Relaxed structures from a DFT study of CHCHCC adsorbed on Mo(111)

They can include metastable forms and reference structures, such as a clean host or a free molecule. Learned potentials proposed many of the starting structures, and made any amorphous part.

A slab (C4H2Mo84), relaxed in rev-vdW-DF2 with the first 42 atoms held:
90
Lattice="11.7814 0 0 -5.8907 10.203 0 0 0 25" pbc="T T F"
Mo 9.257 0.486 6
Mo 1.683 1.943 6
Mo 5.891 3.401 6
Mo -1.683 4.859 6
Mo 2.525 6.316 6
Mo 6.732 7.774 6
Mo -0.841 9.231 6
Mo 6.732 0.972 6.909
Mo -0.841 2.429 6.909
Mo 3.366 3.887 6.909
Mo 7.574 5.344 6.909
Mo 0 6.802 6.909
Mo 4.208 8.26 6.909
Mo -3.366 9.717 6.909
Mo 0 0 7.818
Mo 4.208 1.458 7.818
Mo 8.415 2.915 7.818
Mo 0.842 4.373 7.818
Mo 5.049 5.83 7.818
Mo -2.525 7.288 7.818
Mo 1.683 8.745 7.818
Mo 9.257 0.486 8.727
Mo 1.683 1.943 8.727
Mo 5.891 3.401 8.727
Mo -1.683 4.859 8.727
Mo 2.525 6.316 8.727
Mo 6.732 7.774 8.727
Mo -0.841 9.231 8.727
Mo 6.732 0.972 9.636
Mo -0.841 2.429 9.636
Mo 3.366 3.887 9.636
Mo 7.574 5.344 9.636
Mo 0 6.802 9.636
Mo 4.208 8.26 9.636
Mo -3.366 9.717 9.636
Mo 0 0 10.545
Mo 4.208 1.458 10.545
Mo 8.415 2.915 10.545
Mo 0.842 4.373 10.545
Mo 5.049 5.83 10.545
Mo -2.525 7.288 10.545
Mo 1.683 8.745 10.545
Mo 9.262 0.48 11.473
Mo 1.678 1.956 11.465
Mo 5.89 3.394 11.461
Mo -1.68 4.858 11.472
Mo 2.519 6.319 11.454
Mo 6.723 7.775 11.455
Mo -0.841 9.225 11.464
Mo 6.74 0.968 12.39
Mo -0.837 2.426 12.413
Mo 3.369 3.879 12.361
Mo 7.577 5.333 12.398
Mo -0.005 6.794 12.386
Mo 4.208 8.249 12.404
Mo -3.373 9.715 12.383
Mo 11.771 0 13.3
Mo 4.197 1.458 13.289
Mo 8.419 2.906 13.307
Mo 0.86 4.392 13.337
Mo 5.048 5.813 13.28
Mo -2.565 7.286 13.284
Mo 1.681 8.739 13.301
Mo 5.907 3.403 14.241
Mo 2.565 6.292 14.209
Mo 6.715 7.749 14.247
Mo -0.844 9.254 14.239
Mo 9.249 0.472 14.276
Mo 1.658 1.942 14.266
Mo -1.686 4.822 14.262
Mo 6.722 0.988 15.026
Mo 7.559 5.319 15.03
Mo -0.164 6.832 15.025
Mo -3.377 9.71 15.001
Mo -0.827 2.443 15.053
Mo 3.4 3.804 15.072
Mo 4.262 8.3 15.091
Mo 0.012 0.018 15.767
Mo 4.208 1.378 15.763
Mo 8.422 2.895 15.763
Mo 4.955 5.799 15.832
Mo -2.608 7.3 15.763
Mo 1.723 8.704 15.793
Mo 1.033 4.477 15.864
C 1.566 6.56 16.118
C 2.919 6.954 16.517
C 3.216 4.615 17.127
C 3.491 5.985 17.465
H 3.461 3.892 17.922
H 3.918 6.307 18.423

A slab (C4H2Mo84), relaxed in rev-vdW-DF2 with the first 42 atoms held:
90
Lattice="11.7814 0 0 -5.8907 10.203 0 0 0 25" pbc="T T F"
Mo 9.257 0.486 6
Mo 1.683 1.943 6
Mo 5.891 3.401 6
Mo -1.683 4.859 6
Mo 2.525 6.316 6
Mo 6.732 7.774 6
Mo -0.841 9.231 6
Mo 6.732 0.972 6.909
Mo -0.841 2.429 6.909
Mo 3.366 3.887 6.909
Mo 7.574 5.344 6.909
Mo 0 6.802 6.909
Mo 4.208 8.26 6.909
Mo -3.366 9.717 6.909
Mo 0 0 7.818
Mo 4.208 1.458 7.818
Mo 8.415 2.915 7.818
Mo 0.842 4.373 7.818
Mo 5.049 5.83 7.818
Mo -2.525 7.288 7.818
Mo 1.683 8.745 7.818
Mo 9.257 0.486 8.727
Mo 1.683 1.943 8.727
Mo 5.891 3.401 8.727
Mo -1.683 4.859 8.727
Mo 2.525 6.316 8.727
Mo 6.732 7.774 8.727
Mo -0.841 9.231 8.727
Mo 6.732 0.972 9.636
Mo -0.841 2.429 9.636
Mo 3.366 3.887 9.636
Mo 7.574 5.344 9.636
Mo 0 6.802 9.636
Mo 4.208 8.26 9.636
Mo -3.366 9.717 9.636
Mo 0 0 10.545
Mo 4.208 1.458 10.545
Mo 8.415 2.915 10.545
Mo 0.842 4.373 10.545
Mo 5.049 5.83 10.545
Mo -2.525 7.288 10.545
Mo 1.683 8.745 10.545
Mo 9.253 0.487 11.461
Mo 1.686 1.946 11.468
Mo 5.886 3.392 11.468
Mo -1.683 4.866 11.467
Mo 2.527 6.311 11.469
Mo 6.732 7.782 11.468
Mo -0.841 9.232 11.467
Mo 6.731 0.961 12.394
Mo -0.839 2.438 12.396
Mo 3.365 3.885 12.396
Mo 7.567 5.34 12.399
Mo -0.015 6.8 12.354
Mo 4.212 8.265 12.387
Mo -3.368 9.715 12.397
Mo 11.763 0.017 13.289
Mo 4.197 1.438 13.314
Mo 8.416 2.914 13.29
Mo 0.834 4.384 13.3
Mo 5.054 5.824 13.295
Mo -2.526 7.299 13.292
Mo 1.675 8.727 13.291
Mo 2.546 6.324 14.207
Mo 9.263 0.483 14.262
Mo 1.687 1.984 14.269
Mo 5.878 3.397 14.276
Mo -1.708 4.872 14.272
Mo 6.725 7.767 14.266
Mo -0.791 9.246 14.277
Mo 6.784 1.015 15.027
Mo -0.823 2.465 15.028
Mo 3.368 3.917 15.029
Mo 7.553 5.326 15.033
Mo 4.212 8.259 15.016
Mo 0.013 6.738 15.052
Mo -3.499 9.746 15.063
Mo 11.714 0.032 15.77
Mo 4.224 1.375 15.8
Mo 8.431 2.913 15.757
Mo 0.848 4.416 15.789
Mo 5.053 5.833 15.755
Mo -2.564 7.349 15.772
Mo 1.696 8.795 15.819
C -1.735 9.459 16.294
C -0.73 8.472 16.464
C 0.967 6.893 16.997
C 0.228 8.013 17.464
H 1.707 6.423 17.659
H 0.259 8.438 18.479

A slab (C4H2Mo84), relaxed in rev-vdW-DF2 with the first 42 atoms held:
90
Lattice="11.7814 0 0 -5.8907 10.203 0 0 0 25" pbc="T T F"
Mo 9.257 0.486 6
Mo 1.683 1.943 6
Mo 5.891 3.401 6
Mo -1.683 4.859 6
Mo 2.525 6.316 6
Mo 6.732 7.774 6
Mo -0.841 9.231 6
Mo 6.732 0.972 6.909
Mo -0.841 2.429 6.909
Mo 3.366 3.887 6.909
Mo 7.574 5.344 6.909
Mo 0 6.802 6.909
Mo 4.208 8.26 6.909
Mo -3.366 9.717 6.909
Mo 0 0 7.818
Mo 4.208 1.458 7.818
Mo 8.415 2.915 7.818
Mo 0.842 4.373 7.818
Mo 5.049 5.83 7.818
Mo -2.525 7.288 7.818
Mo 1.683 8.745 7.818
Mo 9.257 0.486 8.727
Mo 1.683 1.943 8.727
Mo 5.891 3.401 8.727
Mo -1.683 4.859 8.727
Mo 2.525 6.316 8.727
Mo 6.732 7.774 8.727
Mo -0.841 9.231 8.727
Mo 6.732 0.972 9.636
Mo -0.841 2.429 9.636
Mo 3.366 3.887 9.636
Mo 7.574 5.344 9.636
Mo 0 6.802 9.636
Mo 4.208 8.26 9.636
Mo -3.366 9.717 9.636
Mo 0 0 10.545
Mo 4.208 1.458 10.545
Mo 8.415 2.915 10.545
Mo 0.842 4.373 10.545
Mo 5.049 5.83 10.545
Mo -2.525 7.288 10.545
Mo 1.683 8.745 10.545
Mo 9.26 0.487 11.466
Mo 1.69 1.946 11.456
Mo 5.888 3.41 11.47
Mo -1.692 4.859 11.464
Mo 2.524 6.32 11.454
Mo 6.727 7.766 11.466
Mo -0.833 9.222 11.468
Mo 6.727 0.97 12.395
Mo -0.843 2.427 12.396
Mo 3.371 3.88 12.36
Mo 7.566 5.337 12.413
Mo -0.007 6.783 12.401
Mo 4.207 8.257 12.387
Mo -3.361 9.706 12.384
Mo 0.011 0.017 13.28
Mo 4.211 1.457 13.292
Mo 8.412 2.921 13.309
Mo 0.84 4.36 13.279
Mo 5.016 5.827 13.34
Mo -2.528 7.274 13.302
Mo 1.688 8.738 13.297
Mo 9.233 0.505 14.247
Mo 1.668 1.944 14.233
Mo 2.493 6.272 14.204
Mo 6.744 7.743 14.249
Mo 5.902 3.409 14.274
Mo -1.686 4.836 14.264
Mo -0.824 9.219 14.27
Mo 6.722 0.983 15.033
Mo -0.838 2.428 15.032
Mo 4.296 8.373 15.024
Mo -3.367 9.711 14.996
Mo 3.382 3.799 15.07
Mo 7.541 5.332 15.057
Mo -0.082 6.787 15.088
Mo 0.051 0.037 15.765
Mo 4.228 1.373 15.763
Mo 8.416 2.914 15.761
Mo 0.921 4.388 15.829
Mo -2.556 7.298 15.768
Mo 1.653 8.673 15.792
Mo 4.815 5.797 15.869
C 3.107 7.091 16.123
C 1.801 6.561 16.524
C 3.022 4.543 17.129
C 1.955 5.443 17.466
H 3.277 3.82 17.921
H 1.415 5.424 18.421
